Relaxed structures from a DFT study of CF3COOH adsorbed on β-Si3N4(0001) with 6.0 NH2 and 6.0 NH per nm²

They can include metastable forms and reference structures, such as a clean host or a free molecule. Learned potentials proposed many of the starting structures, and made any amorphous part.

A slab (C2F3H46N69O2Si45), relaxed in r2SCAN+rVV10 with the first 60 atoms held:
167
Lattice="13.1581 0 0 -6.5791 11.3953 0 0 0 30" pbc="T T F"
H 10.907 0.976 5
H 6.859 1.361 5
H 1.971 1.461 5
H 4.328 4.775 5
H 0.28 5.159 5
H 8.55 5.26 5
H -2.251 8.573 5
H 6.859 8.957 5
H 1.971 9.058 5
H 4.546 1.866 5.36
H -0.657 2.727 5.36
H 9.268 3.005 5.359
H -2.033 5.664 5.36
H 5.922 6.525 5.36
H 2.689 6.803 5.359
H 4.546 9.463 5.36
H -0.657 10.323 5.36
H -3.89 10.602 5.359
N 8.772 0 6.197
Si 10.487 0.212 6.197
Si 7.731 1.379 6.197
Si 1.52 2.207 6.197
N -0.203 2.392 6.197
N 4.609 2.426 6.197
N 8.752 2.779 6.197
N 2.193 3.798 6.197
Si 3.908 4.011 6.197
Si 1.152 5.177 6.197
Si 8.099 6.006 6.197
N -1.97 6.225 6.197
N 6.376 6.191 6.197
N 2.173 6.577 6.197
N -4.386 7.597 6.197
Si -2.672 7.809 6.197
Si 7.731 8.975 6.197
Si 1.52 9.804 6.197
N -0.203 9.989 6.197
N 4.609 10.023 6.197
N -4.406 10.375 6.197
N 4.386 0 7.649
N 10.985 1.02 7.649
N 1.97 1.372 7.649
N 6.782 1.406 7.649
Si 5.059 1.591 7.649
Si -1.152 2.42 7.649
Si 9.251 3.586 7.649
N -2.193 3.799 7.649
N 4.406 4.818 7.649
N 0.203 5.205 7.649
N 8.549 5.171 7.649
Si -1.52 5.389 7.649
Si 5.427 6.218 7.649
Si 2.672 7.384 7.649
N 4.386 7.597 7.649
N -2.173 8.617 7.649
N 1.97 8.969 7.649
N 6.782 9.003 7.649
Si 5.059 9.188 7.649
Si -1.152 10.017 7.649
Si -3.908 11.183 7.649
N 8.773 0.002 9.128
Si 10.492 0.203 9.103
Si 7.738 1.392 9.104
Si 1.506 2.207 9.105
N -0.219 2.388 9.096
N 4.62 2.413 9.096
N 8.761 2.793 9.097
N 2.193 3.797 9.124
Si 3.912 3.997 9.102
Si 1.158 5.184 9.101
Si 8.092 6.006 9.104
N -1.963 6.209 9.095
N 6.364 6.195 9.099
N 2.177 6.589 9.092
N -4.386 7.6 9.126
Si -2.662 7.796 9.103
Si 7.741 8.988 9.09
Si 1.504 9.808 9.1
N -0.22 9.989 9.095
N 4.614 10.01 9.093
N -4.402 10.393 9.099
N 6.786 9.011 10.547
Si 5.06 9.175 10.545
N 11 0.991 10.562
N 1.956 1.383 10.56
N 6.799 1.417 10.559
Si 5.08 1.586 10.558
Si -1.156 2.402 10.562
Si 9.248 3.602 10.561
N 4.402 4.804 10.557
N 0.217 5.214 10.553
N 8.547 5.183 10.557
Si -1.503 5.378 10.556
Si 5.411 6.204 10.551
Si 2.656 7.399 10.551
N 4.376 7.592 10.642
N -2.169 8.598 10.555
N 1.955 8.978 10.554
Si -1.167 10.003 10.558
Si -3.913 11.209 10.561
N 4.384 0 10.65
N 10.968 3.79 10.65
N -0.15 2.403 11.943
N 4.577 2.454 11.941
N 8.744 2.733 11.944
N -2.008 6.245 11.933
N 6.428 6.213 11.925
N 2.163 6.526 11.935
N -0.162 10.009 11.937
N -4.425 10.334 11.943
Si 10.479 0.227 12.027
Si 7.723 1.362 12.029
Si 1.545 2.202 12.041
Si 3.894 4.016 12.015
Si 1.137 5.157 12.023
Si 8.122 5.997 12.033
Si -2.658 7.821 12.031
Si 7.773 8.939 11.953
Si 1.526 9.809 12.016
N 4.55 10.02 11.956
N 2.194 3.805 12.169
N -4.377 7.589 12.154
N 2.198 11.392 12.175
H 4.147 1.821 12.618
H 9.486 2.711 12.642
H -0.507 3.052 12.642
H -2.384 5.619 12.642
H 2.889 6.547 12.645
H 3.99 9.4 12.551
H -0.518 10.656 12.639
H -3.704 10.33 12.665
H 5.884 6.282 12.775
H 5.869 9.576 13.154
N 10.929 1.109 13.435
N 6.731 1.267 13.431
N 2.144 1.429 13.447
N 0.152 5.087 13.433
N -2.242 8.694 13.441
N 2.107 8.976 13.419
N 6.738 9.081 13.434
N 4.382 4.874 13.455
N 8.64 5.224 13.471
H 11.909 1.293 13.594
H 6.022 1.963 13.597
H -0.498 5.834 13.622
H 1.742 8.048 13.583
H -1.268 8.886 13.621
H 8.371 4.278 13.684
H 1.856 0.521 13.785
H 5.318 4.673 13.785
H 6.502 8.188 13.853
H 2.293 2.04 14.238
H 3.739 4.734 14.224
H 7.25 9.659 14.206
H 10.474 0.811 14.286
H 7.172 0.963 14.286
H 0.601 4.76 14.276
H 8.727 5.81 14.291
H -2.723 8.378 14.278
H 2.068 9.528 14.266
O -5.092 10.452 15.21
O -4.295 8.382 15.6
C -4.265 9.613 15.665
F -2.619 11.373 15.758
C -3.06 10.272 16.4
F -2.012 9.439 16.515
F -3.413 10.65 17.642

A slab (C2F3H46N69O2Si45), relaxed in r2SCAN+rVV10 with the first 60 atoms held:
167
Lattice="13.1581 0 0 -6.5791 11.3953 0 0 0 30" pbc="T T F"
H 10.907 0.976 5
H 6.859 1.361 5
H 1.971 1.461 5
H 4.328 4.775 5
H 0.28 5.159 5
H 8.55 5.26 5
H -2.251 8.573 5
H 6.859 8.957 5
H 1.971 9.058 5
H 4.546 1.866 5.36
H -0.657 2.727 5.36
H 9.268 3.005 5.359
H -2.033 5.664 5.36
H 5.922 6.525 5.36
H 2.689 6.803 5.359
H 4.546 9.463 5.36
H -0.657 10.323 5.36
H -3.89 10.602 5.359
N 8.772 0 6.197
Si 10.487 0.212 6.197
Si 7.731 1.379 6.197
Si 1.52 2.207 6.197
N -0.203 2.392 6.197
N 4.609 2.426 6.197
N 8.752 2.779 6.197
N 2.193 3.798 6.197
Si 3.908 4.011 6.197
Si 1.152 5.177 6.197
Si 8.099 6.006 6.197
N -1.97 6.225 6.197
N 6.376 6.191 6.197
N 2.173 6.577 6.197
N -4.386 7.597 6.197
Si -2.672 7.809 6.197
Si 7.731 8.975 6.197
Si 1.52 9.804 6.197
N -0.203 9.989 6.197
N 4.609 10.023 6.197
N -4.406 10.375 6.197
N 4.386 0 7.649
N 10.985 1.02 7.649
N 1.97 1.372 7.649
N 6.782 1.406 7.649
Si 5.059 1.591 7.649
Si -1.152 2.42 7.649
Si 9.251 3.586 7.649
N -2.193 3.799 7.649
N 4.406 4.818 7.649
N 0.203 5.205 7.649
N 8.549 5.171 7.649
Si -1.52 5.389 7.649
Si 5.427 6.218 7.649
Si 2.672 7.384 7.649
N 4.386 7.597 7.649
N -2.173 8.617 7.649
N 1.97 8.969 7.649
N 6.782 9.003 7.649
Si 5.059 9.188 7.649
Si -1.152 10.017 7.649
Si -3.908 11.183 7.649
Si 10.492 0.197 9.101
Si 7.74 1.387 9.1
Si 1.507 2.207 9.109
N -0.22 2.389 9.092
N 4.618 2.416 9.096
N 8.756 2.794 9.092
N 2.192 3.799 9.121
Si 3.91 4 9.103
Si 1.161 5.188 9.101
Si 8.08 6.005 9.103
N -1.961 6.213 9.096
N 6.357 6.19 9.098
N 2.18 6.591 9.095
N -4.386 7.596 9.136
Si -2.668 7.794 9.087
Si 7.735 8.989 9.105
Si 1.509 9.802 9.104
N -0.218 9.986 9.095
N 4.62 10.007 9.098
N -4.395 10.387 9.101
N 2.193 11.391 9.123
Si -1.17 2.402 10.549
Si -1.495 5.374 10.549
N -2.166 8.603 10.546
Si -1.162 10.022 10.55
N 4.388 0.007 10.637
N 10.979 1 10.554
N 1.953 1.384 10.565
N 6.8 1.412 10.553
Si 5.082 1.591 10.554
Si 9.246 3.604 10.551
N 10.962 3.799 10.636
N 4.406 4.798 10.558
N 0.218 5.22 10.555
N 8.528 5.179 10.561
Si 5.407 6.202 10.559
Si 2.661 7.395 10.562
N 1.94 8.968 10.563
N 6.797 9.007 10.563
Si 5.073 9.181 10.562
Si -3.912 11.212 10.559
N 4.381 7.595 10.652
N -0.177 2.411 11.926
N 4.582 2.458 11.936
N 8.757 2.735 11.933
N -2.021 6.241 11.937
N 6.411 6.216 11.944
N 2.166 6.516 11.943
Si -2.726 7.783 11.937
N 4.558 10.048 11.942
N -4.379 10.303 11.928
Si 10.469 0.227 12.023
Si 7.731 1.373 12.018
Si 1.511 2.206 12.05
Si 3.895 4.019 12.027
Si 1.147 5.143 12.023
Si 8.098 5.993 12.029
Si 7.718 8.974 12.033
Si 1.532 9.804 12.03
N -0.178 10.016 11.955
N 2.198 3.786 12.151
N 8.761 7.594 12.199
N 2.182 11.393 12.164
H 9.514 2.679 12.615
H -0.53 3.054 12.632
H -2.459 5.603 12.603
H 2.92 6.47 12.629
H 6.06 6.872 12.639
H 4.142 9.423 12.633
H -0.498 10.717 12.626
H 4.458 1.845 12.734
H -3.932 10.63 12.778
H -1.035 8.759 13.265
N 10.888 1.13 13.43
N 6.759 1.34 13.436
N 4.32 4.909 13.441
N 0.155 5.042 13.426
N 8.679 5.178 13.436
N -2.03 8.551 13.437
N 6.741 8.923 13.447
N 2.071 8.976 13.441
N 1.764 1.421 13.543
H 1.802 8.006 13.526
H 11.859 1.343 13.606
H 8.4 4.216 13.564
H 5.298 5.098 13.606
H -0.501 5.775 13.64
H 6.041 9.641 13.571
H 1.267 0.551 13.674
H 6.256 2.174 13.699
H -2.402 9.494 13.789
H 2.661 1.342 14.001
H 7.189 0.911 14.245
H -2.094 7.912 14.226
H 10.415 0.841 14.275
H 3.866 4.585 14.284
H 0.598 4.667 14.252
H 8.575 5.702 14.295
H 7.225 8.72 14.31
H 1.858 9.474 14.298
O -2.643 10.921 14.455
C -1.616 11.078 15.18
F 4.4 2.032 15.334
O -0.638 10.346 15.318
C 4.911 0.983 16.034
F 6.116 1.368 16.474
F 4.121 0.812 17.107

A slab (C2F3H46N69O2Si45), relaxed in r2SCAN+rVV10 with the first 60 atoms held:
167
Lattice="13.1581 0 0 -6.5791 11.3953 0 0 0 30" pbc="T T F"
H 10.907 0.976 5
H 6.859 1.361 5
H 1.971 1.461 5
H 4.328 4.775 5
H 0.28 5.159 5
H 8.55 5.26 5
H -2.251 8.573 5
H 6.859 8.957 5
H 1.971 9.058 5
H 4.546 1.866 5.36
H -0.657 2.727 5.36
H 9.268 3.005 5.359
H -2.033 5.664 5.36
H 5.922 6.525 5.36
H 2.689 6.803 5.359
H 4.546 9.463 5.36
H -0.657 10.323 5.36
H -3.89 10.602 5.359
N 8.772 0 6.197
Si 10.487 0.212 6.197
Si 7.731 1.379 6.197
Si 1.52 2.207 6.197
N -0.203 2.392 6.197
N 4.609 2.426 6.197
N 8.752 2.779 6.197
N 2.193 3.798 6.197
Si 3.908 4.011 6.197
Si 1.152 5.177 6.197
Si 8.099 6.006 6.197
N -1.97 6.225 6.197
N 6.376 6.191 6.197
N 2.173 6.577 6.197
N -4.386 7.597 6.197
Si -2.672 7.809 6.197
Si 7.731 8.975 6.197
Si 1.52 9.804 6.197
N -0.203 9.989 6.197
N 4.609 10.023 6.197
N -4.406 10.375 6.197
N 4.386 0 7.649
N 10.985 1.02 7.649
N 1.97 1.372 7.649
N 6.782 1.406 7.649
Si 5.059 1.591 7.649
Si -1.152 2.42 7.649
Si 9.251 3.586 7.649
N -2.193 3.799 7.649
N 4.406 4.818 7.649
N 0.203 5.205 7.649
N 8.549 5.171 7.649
Si -1.52 5.389 7.649
Si 5.427 6.218 7.649
Si 2.672 7.384 7.649
N 4.386 7.597 7.649
N -2.173 8.617 7.649
N 1.97 8.969 7.649
N 6.782 9.003 7.649
Si 5.059 9.188 7.649
Si -1.152 10.017 7.649
Si -3.908 11.183 7.649
Si 10.492 0.197 9.09
Si 7.734 1.384 9.104
Si 1.509 2.208 9.103
N -0.218 2.395 9.093
N 4.618 2.412 9.097
N 8.762 2.786 9.099
N 2.194 3.797 9.128
Si 3.915 3.998 9.104
Si 1.162 5.189 9.1
Si 8.084 6.009 9.102
N -1.961 6.215 9.092
N 6.359 6.187 9.096
N 2.182 6.591 9.095
N -4.388 7.597 9.124
Si -2.668 7.8 9.101
Si 7.737 8.987 9.105
Si 1.503 9.803 9.104
N -0.221 9.991 9.095
N 4.622 10.012 9.1
N -4.402 10.391 9.095
N 2.196 11.394 9.126
N 10.99 1.013 10.547
Si -1.164 2.425 10.545
N 1.937 1.374 10.561
N 6.794 1.402 10.557
Si 5.074 1.585 10.561
Si 9.246 3.607 10.551
N -2.192 3.809 10.642
N 4.407 4.799 10.559
N 0.218 5.213 10.554
N 8.538 5.181 10.557
Si -1.5 5.396 10.551
Si 5.412 6.203 10.558
Si 2.667 7.405 10.558
N -2.172 8.601 10.553
N 1.951 8.975 10.556
N 6.799 9.01 10.561
Si 5.084 9.179 10.561
Si -1.17 10.008 10.556
Si -3.921 11.195 10.562
N 4.377 0.002 10.65
N 4.387 7.598 10.651
N 4.573 2.456 11.944
N 8.745 2.721 11.925
N 6.416 6.204 11.941
N -2.01 6.259 11.935
N 2.17 6.531 11.937
N -0.167 10.012 11.933
N 4.583 10.061 11.944
N -4.423 10.324 11.943
Si 10.434 0.194 11.953
Si 7.711 1.363 12.033
Si 1.536 2.207 12.027
N -0.177 2.445 11.956
Si 3.897 4.026 12.029
Si 1.152 5.169 12.016
Si 8.109 6.015 12.015
Si -2.681 7.832 12.023
Si 7.714 8.956 12.041
Si 1.523 9.787 12.031
N 2.188 3.796 12.175
N -4.381 7.593 12.169
N 2.181 11.391 12.155
H 4.183 1.824 12.642
H -0.433 3.24 12.551
H -2.355 5.619 12.644
H 2.909 6.514 12.639
H 6.083 6.893 12.618
H -3.682 10.309 12.642
H -0.522 10.65 12.642
H 4.219 9.438 12.666
H 9.078 3.158 12.774
H 11.937 1.525 13.154
N 11.074 1.019 13.434
N 2.074 1.375 13.435
N 4.31 4.931 13.431
N 0.14 5.082 13.419
N -2.25 8.721 13.433
N 6.745 8.824 13.447
N 2.071 8.99 13.442
N 6.782 1.301 13.47
N 8.609 5.163 13.455
H 1.743 0.435 13.595
H 5.267 5.199 13.599
H -0.481 5.861 13.583
H 1.753 8.05 13.62
H -1.278 8.91 13.623
H 6.097 2.007 13.683
H 7.968 4.452 13.784
H 6.103 9.528 13.784
H 10.418 1.671 13.853
H 11.32 0.288 14.207
H 8.808 5.79 14.225
H 7.197 8.389 14.238
H 7.246 0.933 14.291
H 2.044 1.919 14.286
H 3.824 4.703 14.286
H 0.637 4.839 14.266
H -2.759 8.497 14.275
H 2.041 9.563 14.28
O 5.028 10.585 15.212
O 2.835 10.914 15.607
F 4.564 7.966 15.702
C 3.89 10.279 15.668
C 3.87 8.898 16.388
F 2.626 8.42 16.549
F 4.428 8.991 17.61

A slab (C2F3H46N69O2Si45), relaxed in r2SCAN+rVV10 with the first 60 atoms held:
167
Lattice="13.1581 0 0 -6.5791 11.3953 0 0 0 30" pbc="T T F"
H 10.907 0.976 5
H 6.859 1.361 5
H 1.971 1.461 5
H 4.328 4.775 5
H 0.28 5.159 5
H 8.55 5.26 5
H -2.251 8.573 5
H 6.859 8.957 5
H 1.971 9.058 5
H 4.546 1.866 5.36
H -0.657 2.727 5.36
H 9.268 3.005 5.359
H -2.033 5.664 5.36
H 5.922 6.525 5.36
H 2.689 6.803 5.359
H 4.546 9.463 5.36
H -0.657 10.323 5.36
H -3.89 10.602 5.359
N 8.772 0 6.197
Si 10.487 0.212 6.197
Si 7.731 1.379 6.197
Si 1.52 2.207 6.197
N -0.203 2.392 6.197
N 4.609 2.426 6.197
N 8.752 2.779 6.197
N 2.193 3.798 6.197
Si 3.908 4.011 6.197
Si 1.152 5.177 6.197
Si 8.099 6.006 6.197
N -1.97 6.225 6.197
N 6.376 6.191 6.197
N 2.173 6.577 6.197
N -4.386 7.597 6.197
Si -2.672 7.809 6.197
Si 7.731 8.975 6.197
Si 1.52 9.804 6.197
N -0.203 9.989 6.197
N 4.609 10.023 6.197
N -4.406 10.375 6.197
N 4.386 0 7.649
N 10.985 1.02 7.649
N 1.97 1.372 7.649
N 6.782 1.406 7.649
Si 5.059 1.591 7.649
Si -1.152 2.42 7.649
Si 9.251 3.586 7.649
N -2.193 3.799 7.649
N 4.406 4.818 7.649
N 0.203 5.205 7.649
N 8.549 5.171 7.649
Si -1.52 5.389 7.649
Si 5.427 6.218 7.649
Si 2.672 7.384 7.649
N 4.386 7.597 7.649
N -2.173 8.617 7.649
N 1.97 8.969 7.649
N 6.782 9.003 7.649
Si 5.059 9.188 7.649
Si -1.152 10.017 7.649
Si -3.908 11.183 7.649
N 8.773 0 9.136
Si 10.497 0.197 9.103
Si 7.742 1.389 9.087
Si 1.508 2.211 9.101
N -0.219 2.388 9.093
N 4.619 2.415 9.095
N 8.758 2.792 9.096
N 2.196 3.801 9.123
Si 3.915 4.003 9.105
Si 1.162 5.19 9.101
Si 8.084 6.008 9.101
N -1.959 6.212 9.092
N 6.359 6.189 9.095
N 2.182 6.594 9.097
N -4.386 7.596 9.121
Si -2.665 7.798 9.109
Si 7.738 8.983 9.102
Si 1.506 9.801 9.105
N -0.218 9.993 9.101
N 4.618 10.008 9.098
N -4.401 10.388 9.096
N 6.791 1.419 10.546
Si 5.06 1.579 10.55
Si 9.251 3.615 10.549
Si -1.495 5.383 10.55
N 10.988 0.998 10.561
N 1.956 1.384 10.553
Si -1.165 2.407 10.551
N -2.193 3.796 10.637
N 4.422 4.792 10.564
N 0.223 5.21 10.554
N 8.528 5.176 10.555
Si 5.423 6.203 10.563
Si 2.67 7.4 10.562
N -2.175 8.596 10.565
N 1.96 8.98 10.563
N 6.8 9.014 10.558
Si 5.083 9.178 10.559
Si -1.174 9.998 10.559
Si -3.919 11.202 10.554
N -2.2 11.393 10.637
N 4.39 7.593 10.652
Si 7.78 1.345 11.937
N -0.168 2.419 11.933
N 8.763 2.726 11.937
N -2 6.238 11.926
N 6.431 6.214 11.943
N 2.177 6.52 11.942
N -0.154 10.048 11.928
N 4.569 10.041 11.944
N -4.419 10.335 11.936
Si 10.498 0.218 12.029
Si 1.525 2.209 12.019
N 4.574 2.434 11.955
Si 3.902 4.021 12.03
Si 1.149 5.154 12.023
Si 8.13 6.019 12.023
Si -2.667 7.802 12.05
Si 7.73 8.961 12.027
Si 1.527 9.793 12.034
N 2.2 3.789 12.164
N -4.379 7.607 12.151
N 2.2 11.387 12.199
H 4.129 1.807 12.628
H 9.535 2.666 12.604
H -0.498 3.102 12.615
H -2.381 5.611 12.631
H 2.926 6.472 12.633
H 6.094 6.89 12.629
H 4.176 9.409 12.639
H -3.826 10.534 12.733
H -0.662 10.269 12.778
H 6.096 2.325 13.275
N 10.913 1.128 13.436
N 2.038 1.384 13.437
N 6.769 1.56 13.438
N 4.35 4.9 13.442
N 0.156 5.065 13.43
N 8.714 5.21 13.426
N 6.747 8.884 13.44
N 2.06 8.972 13.447
H 5.325 5.152 13.528
N -2.113 8.414 13.543
H 11.886 1.369 13.563
H 8.407 4.277 13.642
H -0.515 5.799 13.605
H 1.789 8.008 13.571
H 6.094 9.636 13.605
H 1.567 0.531 13.698
H -1.111 8.414 13.675
H 6.133 0.768 13.785
H -2.488 9.233 13.998
H 7.357 1.813 14.229
H 2.191 1.971 14.246
H 10.513 0.775 14.295
H 4.025 4.465 14.298
H 0.643 4.801 14.275
H 8.818 5.783 14.251
H 7.254 8.651 14.284
H 1.995 9.493 14.31
O -1.565 11.244 14.448
C 4.369 0.66 15.177
O 4.517 1.872 15.316
F -3.959 10.389 15.343
C -3.308 11.362 16.037
F 2.335 0.819 16.473
F -2.761 10.771 17.112

A slab (C2F3H46N69O2Si45), relaxed in r2SCAN+rVV10 with the first 60 atoms held:
167
Lattice="13.1581 0 0 -6.5791 11.3953 0 0 0 30" pbc="T T F"
H 10.907 0.976 5
H 6.859 1.361 5
H 1.971 1.461 5
H 4.328 4.775 5
H 0.28 5.159 5
H 8.55 5.26 5
H -2.251 8.573 5
H 6.859 8.957 5
H 1.971 9.058 5
H 4.546 1.866 5.36
H -0.657 2.727 5.36
H 9.268 3.005 5.359
H -2.033 5.664 5.36
H 5.922 6.525 5.36
H 2.689 6.803 5.359
H 4.546 9.463 5.36
H -0.657 10.323 5.36
H -3.89 10.602 5.359
N 8.772 0 6.197
Si 10.487 0.212 6.197
Si 7.731 1.379 6.197
Si 1.52 2.207 6.197
N -0.203 2.392 6.197
N 4.609 2.426 6.197
N 8.752 2.779 6.197
N 2.193 3.798 6.197
Si 3.908 4.011 6.197
Si 1.152 5.177 6.197
Si 8.099 6.006 6.197
N -1.97 6.225 6.197
N 6.376 6.191 6.197
N 2.173 6.577 6.197
N -4.386 7.597 6.197
Si -2.672 7.809 6.197
Si 7.731 8.975 6.197
Si 1.52 9.804 6.197
N -0.203 9.989 6.197
N 4.609 10.023 6.197
N -4.406 10.375 6.197
N 4.386 0 7.649
N 10.985 1.02 7.649
N 1.97 1.372 7.649
N 6.782 1.406 7.649
Si 5.059 1.591 7.649
Si -1.152 2.42 7.649
Si 9.251 3.586 7.649
N -2.193 3.799 7.649
N 4.406 4.818 7.649
N 0.203 5.205 7.649
N 8.549 5.171 7.649
Si -1.52 5.389 7.649
Si 5.427 6.218 7.649
Si 2.672 7.384 7.649
N 4.386 7.597 7.649
N -2.173 8.617 7.649
N 1.97 8.969 7.649
N 6.782 9.003 7.649
Si 5.059 9.188 7.649
Si -1.152 10.017 7.649
Si -3.908 11.183 7.649
N 8.773 0 9.128
Si 10.492 0.198 9.102
Si 7.738 1.391 9.104
Si 1.506 2.215 9.083
N -0.217 2.391 9.093
N 4.613 2.41 9.101
N 8.759 2.794 9.093
N 2.194 3.801 9.133
Si 3.919 4.001 9.107
Si 1.161 5.195 9.103
Si 8.085 6.01 9.101
N -1.957 6.215 9.092
N 6.358 6.189 9.096
N 2.184 6.594 9.099
N -4.388 7.599 9.121
Si -2.666 7.8 9.108
Si 7.735 8.984 9.102
Si 1.505 9.804 9.105
N -0.219 9.985 9.097
N 4.619 10.01 9.096
N -4.403 10.389 9.094
N 1.958 1.375 10.54
Si -1.178 2.411 10.544
Si 9.244 3.615 10.549
Si -3.9 11.188 10.546
N 10.995 1 10.556
N 6.798 1.418 10.559
Si 5.08 1.575 10.558
N -2.192 3.802 10.633
N 4.406 4.801 10.566
N 0.224 5.215 10.561
N 8.536 5.187 10.552
Si -1.5 5.388 10.55
Si 5.42 6.207 10.562
Si 2.672 7.408 10.561
N -2.176 8.594 10.566
N 1.953 8.978 10.562
N 6.799 9.028 10.561
Si 5.079 9.189 10.563
Si -1.164 9.99 10.561
N -2.191 11.386 10.636
N 4.391 7.601 10.653
Si 1.522 2.268 11.924
N -0.165 2.441 11.932
N 4.543 2.435 11.931
N 8.754 2.74 11.922
N -2.002 6.238 11.932
N 6.43 6.22 11.939
N 2.188 6.526 11.945
N -0.158 10.021 11.937
N 4.566 10.057 11.945
N -4.417 10.352 11.947
Si 10.471 0.233 12.023
Si 7.733 1.378 12.022
Si 3.921 4.02 12.041
Si 1.147 5.18 12.029
Si 8.13 6.02 12.023
Si 7.73 8.964 12.025
Si 1.531 9.812 12.028
Si -2.663 7.807 12.056
N 8.77 0.005 12.175
N 2.201 3.801 12.192
N -4.377 7.614 12.161
H 9.483 2.732 12.632
H -0.48 3.162 12.584
H -2.399 5.61 12.629
H 2.933 6.49 12.641
H 6.089 6.889 12.628
H 4.136 9.426 12.623
H -3.709 10.405 12.673
H -0.567 10.566 12.692
H 4.548 1.88 12.78
N 10.895 1.146 13.424
N 0.155 5.083 13.44
N 8.701 5.205 13.427
N 6.745 8.9 13.435
N 2.095 8.988 13.437
H 1.123 0.529 13.47
N 1.789 1.302 13.464
N 6.793 1.377 13.466
N 4.365 4.882 13.46
H 5.343 5.13 13.531
N -2.118 8.446 13.542
H 11.848 1.435 13.567
H 8.361 4.281 13.643
H -0.532 5.812 13.579
H 1.785 8.037 13.575
H -1.118 8.592 13.594
H 6.023 9.589 13.581
H 2.734 0.835 13.675
H 6.313 2.224 13.74
H -2.557 9.239 13.991
H 10.444 0.874 14.285
H 7.299 1.012 14.261
H 1.615 1.914 14.26
H 4.068 4.409 14.306
H 0.677 4.919 14.291
H 8.799 5.777 14.253
H 7.205 8.628 14.291
H 2.002 9.521 14.291
O -2.676 11.363 14.26
C 4.437 0.778 15.072
O 4.231 1.987 15.188
F -0.5 10.459 15.527
C 5.425 0.113 16.07
F 6.358 0.969 16.515
F -1.826 11.046 17.14

A slab (C2F3H46N69O2Si45), relaxed in r2SCAN+rVV10 with the first 60 atoms held:
167
Lattice="13.1581 0 0 -6.5791 11.3953 0 0 0 30" pbc="T T F"
H 10.907 0.976 5
H 6.859 1.361 5
H 1.971 1.461 5
H 4.328 4.775 5
H 0.28 5.159 5
H 8.55 5.26 5
H -2.251 8.573 5
H 6.859 8.957 5
H 1.971 9.058 5
H 4.546 1.866 5.36
H -0.657 2.727 5.36
H 9.268 3.005 5.359
H -2.033 5.664 5.36
H 5.922 6.525 5.36
H 2.689 6.803 5.359
H 4.546 9.463 5.36
H -0.657 10.323 5.36
H -3.89 10.602 5.359
N 8.772 0 6.197
Si 10.487 0.212 6.197
Si 7.731 1.379 6.197
Si 1.52 2.207 6.197
N -0.203 2.392 6.197
N 4.609 2.426 6.197
N 8.752 2.779 6.197
N 2.193 3.798 6.197
Si 3.908 4.011 6.197
Si 1.152 5.177 6.197
Si 8.099 6.006 6.197
N -1.97 6.225 6.197
N 6.376 6.191 6.197
N 2.173 6.577 6.197
N -4.386 7.597 6.197
Si -2.672 7.809 6.197
Si 7.731 8.975 6.197
Si 1.52 9.804 6.197
N -0.203 9.989 6.197
N 4.609 10.023 6.197
N -4.406 10.375 6.197
N 4.386 0 7.649
N 10.985 1.02 7.649
N 1.97 1.372 7.649
N 6.782 1.406 7.649
Si 5.059 1.591 7.649
Si -1.152 2.42 7.649
Si 9.251 3.586 7.649
N -2.193 3.799 7.649
N 4.406 4.818 7.649
N 0.203 5.205 7.649
N 8.549 5.171 7.649
Si -1.52 5.389 7.649
Si 5.427 6.218 7.649
Si 2.672 7.384 7.649
N 4.386 7.597 7.649
N -2.173 8.617 7.649
N 1.97 8.969 7.649
N 6.782 9.003 7.649
Si 5.059 9.188 7.649
Si -1.152 10.017 7.649
Si -3.908 11.183 7.649
N 8.772 0.003 9.127
Si 10.496 0.2 9.104
Si 7.741 1.389 9.088
Si 1.506 2.208 9.102
N -0.219 2.39 9.096
N 4.616 2.412 9.096
N 8.759 2.793 9.097
N 2.195 3.798 9.127
Si 3.913 4.001 9.103
Si 1.16 5.188 9.102
Si 8.084 6.007 9.102
N -1.96 6.212 9.096
N 6.359 6.187 9.095
N 2.183 6.589 9.094
N -4.386 7.595 9.125
Si -2.665 7.797 9.105
Si 7.739 8.984 9.101
Si 1.508 9.804 9.101
N -0.218 9.994 9.101
N 4.618 10.01 9.095
N -4.4 10.388 9.093
N 6.788 1.419 10.548
N 1.967 8.979 10.547
N 10.989 1.003 10.56
N 1.957 1.378 10.556
Si 5.06 1.58 10.552
Si -1.161 2.406 10.56
Si 9.255 3.611 10.552
N -2.189 3.8 10.65
N 4.419 4.792 10.561
N 0.22 5.208 10.555
N 8.531 5.173 10.556
Si -1.497 5.389 10.558
Si 5.419 6.204 10.561
Si 2.669 7.4 10.556
N 4.389 7.594 10.65
N -2.177 8.6 10.56
N 6.796 9.012 10.552
Si 5.079 9.181 10.556
Si -1.164 9.996 10.564
Si -3.919 11.194 10.557
N -2.196 11.39 10.654
Si 7.782 1.34 11.939
N -0.164 2.403 11.948
N 8.764 2.724 11.939
N 6.426 6.208 11.942
N -1.998 6.259 11.937
N 2.167 6.524 11.931
N -0.142 9.994 11.934
N 4.584 10.051 11.941
N -4.416 10.325 11.939
Si 10.496 0.222 12.03
Si 1.53 2.204 12.023
N 4.569 2.437 11.961
Si 3.895 4.028 12.026
Si 1.144 5.16 12.024
Si 8.124 6.01 12.022
Si -2.678 7.822 12.034
Si 7.72 8.956 12.02
Si 1.55 9.782 12.027
N 2.194 3.791 12.175
N -4.387 7.598 12.166
N 2.201 11.382 12.153
H 4.045 1.813 12.584
H 9.543 2.643 12.597
H -0.507 3.07 12.639
H -2.379 5.629 12.641
H 2.897 6.521 12.64
H 6.09 6.891 12.622
H 4.175 9.416 12.626
H -3.658 10.282 12.62
H -0.598 10.287 12.792
H 6.004 2.196 13.221
N 2.124 1.38 13.419
N 6.773 1.541 13.444
N 4.34 4.917 13.431
N 0.154 5.084 13.435
N 8.705 5.19 13.422
N 6.726 8.871 13.428
N 2.156 8.993 13.422
N 10.855 1.12 13.454
N -2.295 8.704 13.454
H 1.823 0.429 13.576
H 8.444 4.231 13.582
H 5.308 5.165 13.57
H -0.478 5.854 13.606
H 6.069 9.617 13.6
H 11.818 1.324 13.677
H 1.825 8.077 13.68
H -1.367 8.875 13.808
H 6.375 0.657 13.901
H 7.375 1.9 14.186
H -2.927 8.569 14.23
H 2.32 9.582 14.226
H 10.329 0.829 14.27
H 2.109 1.918 14.274
H 3.888 4.646 14.291
H 0.649 4.836 14.28
H 8.723 5.726 14.277
H 7.205 8.601 14.276
O -0.498 10.79 14.83
O 8.141 0.007 15.522
C 0.569 10.669 15.494
F -0.059 8.363 15.854
C 0.595 9.408 16.409
F 1.843 8.991 16.668
F -0.001 9.667 17.587
